Relaxed structures: Ba2OBr2

In Ba2OBr2, every Ba atom was replaced by Ca, Sr or Pb. Each began in the structure of Ba2OBr2, and the atoms and the lattice relaxed within its symmetry.

Ba2OBr2 (Cmmm), unstable to distortion according to a learned potential, relaxed in PBE (VASP):
{"group": "Cmmm", "cell": {"a": 5.633, "b": 14.871, "c": 3.75}, "sites": [["Ba", "4j", 0, 0.3806, 0.5], ["Br", "4i", 0, 0.17, 0], ["O", "2b", 0, 0.5, 0]]}

Sr2OBr2 (Cmmm), held on the lattice of Ba2OBr2, relaxed in PBE (VASP):
{"group": "Cmmm", "cell": {"a": 5.633, "b": 14.871, "c": 3.75}, "sites": [["Br", "4i", 0, 0.1725, 0], ["O", "2b", 0, 0.5, 0], ["Sr", "4j", 0, 0.3863, 0.5]]}
